Relaxed structures: ZrS2 on WSi2N4

In the stack, the two sheets are strained by up to about 3% to share a cell.

The stack (N28S8Si14W7Zr4), relaxed in r2SCAN+rVV10:
61
Lattice="7.5098 0 0 3.7549 6.5036 0 0 0 27.1396" pbc="T T F"
N 1.61 0.31 6.967
N 6.437 1.239 6.967
N 3.755 2.168 6.968
N 8.583 3.097 6.967
N 5.901 4.026 6.967
N 3.219 4.955 6.967
N 8.047 5.884 6.967
Si 3.219 0.619 7.483
Si 8.046 1.549 7.482
Si 5.365 2.478 7.483
Si 2.682 3.407 7.483
Si 7.51 4.336 7.482
Si 4.828 5.265 7.483
Si 9.656 6.194 7.482
N 3.219 0.619 9.213
N 8.047 1.548 9.212
N 5.365 2.478 9.213
N 2.682 3.407 9.213
N 7.51 4.336 9.212
N 4.828 5.265 9.212
N 9.656 6.194 9.212
W 0.001 0 10.486
W 4.828 0.93 10.485
W 2.146 1.858 10.485
W 6.974 2.788 10.486
W 4.291 3.716 10.485
W 9.119 4.645 10.485
W 6.437 5.574 10.486
N 3.219 0.62 11.759
N 8.048 1.549 11.757
N 5.364 2.479 11.758
N 2.682 3.406 11.759
N 7.51 4.336 11.761
N 4.828 5.264 11.759
N 9.655 6.194 11.757
Si 3.219 0.62 13.489
Si 8.049 1.548 13.486
Si 5.365 2.479 13.487
Si 2.682 3.406 13.488
Si 7.511 4.336 13.492
Si 4.827 5.264 13.488
Si 9.655 6.195 13.485
N 1.609 0.308 14
N 6.439 1.24 13.994
N 3.756 2.169 14.006
N 8.584 3.096 14.004
N 5.901 4.026 14.006
N 3.216 4.956 13.999
N 8.048 5.886 14.003
S 2.186 1.255 17.291
S 5.938 1.253 17.296
S 4.065 4.505 17.293
S 7.818 4.504 17.291
Zr 0.308 0.169 18.697
Zr 4.062 0.171 18.696
Zr 2.185 3.421 18.696
Zr 5.94 3.421 18.696
S 4.063 2.338 20.1
S 7.819 2.337 20.099
S 5.94 5.589 20.1
S 9.695 5.589 20.099
